Relaxed point defects in Hf4ON (P21/c)

Each is one defect in a periodic cell, named by the atoms that it adds and removes. Nearby atoms may have rearranged, and its site needn't be the most stable one. Unless it was free, the lattice is the bulk crystal's, which may come from another functional.

One interstitial He atom (HeHf48N12O12), relaxed in r2SCAN with the lattice free:
73
Lattice="0.0009 10.2046 -0.0047 9.5846 -5.0989 -5.6377 9.581 -20.4006 -16.917" pbc="T T T"
Hf 15.956 -19.148 -20.662
Hf 15.967 -14.044 -20.656
N 14.379 -17.858 -19.7
N 14.386 -12.754 -19.743
Hf 12.807 -21.673 -18.805
Hf 12.779 -16.575 -18.774
Hf 15.979 -16.603 -18.777
Hf 15.959 -11.498 -18.815
Hf 11.205 -19.151 -17.845
Hf 14.363 -19.119 -17.844
Hf 11.204 -14.051 -17.843
Hf 14.365 -14.011 -17.838
N 12.785 -15.307 -16.913
N 12.786 -10.209 -16.924
Hf 11.196 -16.593 -15.986
Hf 14.359 -16.568 -15.991
Hf 11.193 -11.497 -16.036
Hf 14.357 -11.472 -15.992
Hf 9.605 -14.02 -15.024
Hf 12.76 -14.047 -15.041
Hf 9.614 -8.927 -15.026
Hf 12.764 -8.929 -15.045
O 7.983 -12.76 -14.098
N 11.154 -12.755 -14.124
O 7.992 -7.653 -14.107
N 11.184 -7.654 -14.108
Hf 12.624 -11.453 -13.292
Hf 9.583 -11.457 -13.175
Hf 9.609 -6.367 -13.181
Hf 12.76 -6.395 -13.189
Hf 8.021 -14.055 -12.2
Hf 8.021 -8.948 -12.202
Hf 11.167 -8.91 -12.211
Hf 11.165 -3.813 -12.217
O 6.39 -10.206 -11.273
N 9.597 -10.208 -11.283
O 6.395 -5.109 -11.287
N 9.601 -5.104 -11.287
Hf 8.023 -6.397 -10.384
Hf 11.174 -6.368 -10.369
Hf 11.192 -1.271 -10.385
Hf 8.027 -11.492 -10.346
Hf 9.578 -8.953 -9.398
Hf 6.42 -8.919 -9.388
Hf 6.422 -3.804 -9.399
Hf 9.571 -3.848 -9.39
N 8.014 -7.654 -8.479
O 4.802 -2.551 -8.466
N 8 -2.557 -8.463
O 4.801 -7.638 -8.345
Hf 6.543 -6.313 -7.625
Hf 9.587 -6.39 -7.548
Hf 6.424 -1.266 -7.543
Hf 9.576 -1.292 -7.546
Hf 4.822 -3.801 -6.552
Hf 7.98 -3.812 -6.573
Hf 4.828 1.159 -6.577
Hf 7.979 1.287 -6.581
He 4.758 -6.693 -6.455
O 3.259 -5.137 -5.679
N 6.345 -5.121 -5.669
O 3.196 -0.01 -5.635
N 6.411 -0.011 -5.634
O 9.585 -0.004 -5.645
Hf 7.933 3.828 -4.751
Hf 4.822 -1.296 -4.707
Hf 7.971 -1.27 -4.725
Hf 4.818 3.861 -4.512
Hf 3.223 -3.82 -3.723
Hf 3.228 1.281 -3.743
O 1.615 -2.558 -2.827
O 1.606 2.54 -2.819
O 0.008 10.199 -0.009

One N vacancy (Hf48N11O12), relaxed in r2SCAN:
71
Lattice="0 10.1924 0 9.578 0 5.6299 19.1573 0 0.0002" pbc="T T T"
O 6.411 0.001 0
N 9.591 -0.001 0
O 12.772 0 0
N 15.952 0.001 0
O 19.132 -0.001 0
O 0.007 5.097 0.001
N 3.193 5.096 0
N 9.58 5.096 0
O 12.772 5.096 0
N 15.963 5.097 0
Hf 1.613 3.817 0.924
Hf 4.767 3.845 0.918
Hf 8.002 3.807 0.927
Hf 11.152 3.834 0.918
Hf 14.388 3.805 0.928
Hf 17.536 3.836 0.922
Hf 4.802 8.932 0.942
Hf 8.009 8.9 0.937
Hf 11.152 8.927 0.925
Hf 14.386 8.898 0.931
Hf 17.529 8.93 0.929
Hf 20.729 8.897 0.958
Hf 22.328 1.232 1.934
Hf 6.404 1.28 1.882
Hf 9.556 1.266 1.885
Hf 12.794 1.301 1.885
Hf 15.951 1.268 1.883
Hf 19.188 1.28 1.88
Hf 6.412 6.39 1.895
Hf 9.559 6.353 1.885
Hf 12.794 6.387 1.897
Hf 15.942 6.356 1.884
Hf 19.177 6.386 1.897
Hf 22.33 6.351 1.894
O 4.793 2.55 2.785
N 7.974 2.549 2.806
O 11.188 2.549 2.812
N 20.752 2.545 2.791
N 14.36 2.55 2.809
O 17.567 2.551 2.806
N 7.989 7.643 2.824
O 11.171 7.642 2.845
N 14.369 7.647 2.839
O 17.554 7.642 2.824
N 20.761 7.642 2.821
O 23.933 7.644 2.818
Hf 6.405 3.839 3.745
Hf 9.552 3.803 3.735
Hf 12.791 3.842 3.736
Hf 15.944 3.807 3.733
Hf 19.179 3.837 3.746
Hf 22.327 3.806 3.734
Hf 6.407 8.927 3.745
Hf 9.56 8.913 3.748
Hf 15.933 8.912 3.75
Hf 19.17 8.925 3.747
Hf 22.327 8.892 3.746
Hf 12.793 8.961 3.697
Hf 11.161 1.261 4.688
Hf 14.392 1.295 4.672
Hf 17.592 1.263 4.701
Hf 20.735 1.294 4.699
Hf 23.969 1.266 4.706
Hf 27.112 1.292 4.693
Hf 11.197 6.347 4.712
Hf 14.351 6.375 4.706
Hf 17.585 6.356 4.708
Hf 20.733 6.387 4.703
Hf 23.969 6.359 4.712
Hf 27.119 6.385 4.703
O 15.956 5.096 5.629
